Relaxed surfaces of BaPtSb (P-6m2)

Miller indices refer to the conventional cell with roughly a = 4.6 Å, c = 5.0 Å. A slab's termination, or an adsorbate's site, needn't be the most stable one. Unless it was free, the lattice is the bulk crystal's, which may come from another functional.

A (0001) slab (4 Ba, 4 Pt and 4 Sb atoms), relaxed in RPBE:
12
Lattice="4.6436 0 0 0 8.043 0 0 0 25.8392" pbc="T T F"
Ba 0 0.125 8.415
Sb 0 5.265 10.17
Pt 2.322 6.701 10.231
Pt 0 2.646 10.531
Sb 2.322 1.332 10.615
Ba 2.322 4.039 12.806
Ba 0 0.018 13.033
Sb 0 5.353 15.224
Pt 2.322 6.667 15.309
Pt 0 2.68 15.608
Sb 2.322 1.243 15.669
Ba 2.322 4.147 17.425

A (0001) slab with CO added as an adsorbate (8 Ba, 1 C, 1 O, 8 Pt and 8 Sb atoms), relaxed in RPBE with the first 14 atoms held:
26
Lattice="4.6436 8.043 0 -4.6436 8.043 0 0 0 25.8392" pbc="T T F"
Ba 0 0.125 7.165
Ba 0 8.168 7.165
Sb 0 5.265 8.92
Sb 0 13.308 8.92
Pt -2.322 6.701 8.981
Pt 2.322 6.701 8.981
Pt 0 2.646 9.281
Pt 0 10.689 9.281
Sb -2.322 9.375 9.365
Sb 2.322 9.375 9.365
Ba -2.322 4.039 11.556
Ba 2.322 4.039 11.556
Ba 0 0.018 11.783
Ba 0 8.061 11.783
Pt 2.322 6.582 14.048
Sb -0.095 5.407 14.075
Sb -2.321 9.418 14.124
Sb 0.092 13.443 14.067
Sb 2.324 9.259 14.172
Pt -0.042 2.715 14.286
Pt 0.044 10.753 14.288
Pt -2.325 6.769 14.92
Ba 2.32 4.119 16.148
Ba 2.323 11.816 16.309
C -2.367 7.279 16.694
O -2.392 7.565 17.842

A (0001) slab with CO added as an adsorbate (8 Ba, 1 C, 1 O, 8 Pt and 8 Sb atoms), relaxed in RPBE with the first 14 atoms held:
26
Lattice="4.6436 8.043 0 -4.6436 8.043 0 0 0 25.8392" pbc="T T F"
Ba 0 0.125 7.165
Ba 0 8.168 7.165
Sb 0 5.265 8.92
Sb 0 13.308 8.92
Pt -2.322 6.701 8.981
Pt 2.322 6.701 8.981
Pt 0 2.646 9.281
Pt 0 10.689 9.281
Sb -2.322 9.375 9.365
Sb 2.322 9.375 9.365
Ba -2.322 4.039 11.556
Ba 2.322 4.039 11.556
Ba 0 0.018 11.783
Ba 0 8.061 11.783
Sb 0 13.341 14.008
Sb 0 5.415 14.07
Pt -2.351 6.625 14.087
Pt 2.352 6.624 14.088
Sb -2.268 9.252 14.246
Sb 2.268 9.251 14.246
Pt 0 10.693 14.397
Pt -0.001 1.74 15.536
Ba -2.281 4.063 16.235
Ba 2.281 4.063 16.235
C -0.001 1.594 17.386
O -0.006 1.23 18.513

A (0001) slab (8 Ba, 8 Pt and 8 Sb atoms), relaxed in RPBE with the first 14 atoms held:
24
Lattice="4.6436 8.043 0 -4.6436 8.043 0 0 0 25.8392" pbc="T T F"
Ba 0 0.125 7.165
Ba 0 8.168 7.165
Sb 0 5.265 8.92
Sb 0 13.308 8.92
Pt -2.322 6.701 8.981
Pt 2.322 6.701 8.981
Pt 0 2.646 9.281
Pt 0 10.689 9.281
Sb -2.322 9.375 9.365
Sb 2.322 9.375 9.365
Ba -2.322 4.039 11.556
Ba 2.322 4.039 11.556
Ba 0 0.018 11.783
Ba 0 8.061 11.783
Sb -0.001 5.362 14.015
Pt -2.322 6.661 14.022
Pt 2.321 6.659 14.027
Sb 0 13.405 14.014
Sb -2.322 9.301 14.284
Sb 2.321 9.289 14.303
Pt -0.005 2.67 14.358
Pt 0.004 10.713 14.357
Ba -2.323 4.099 16.16
Ba 2.321 4.096 16.156
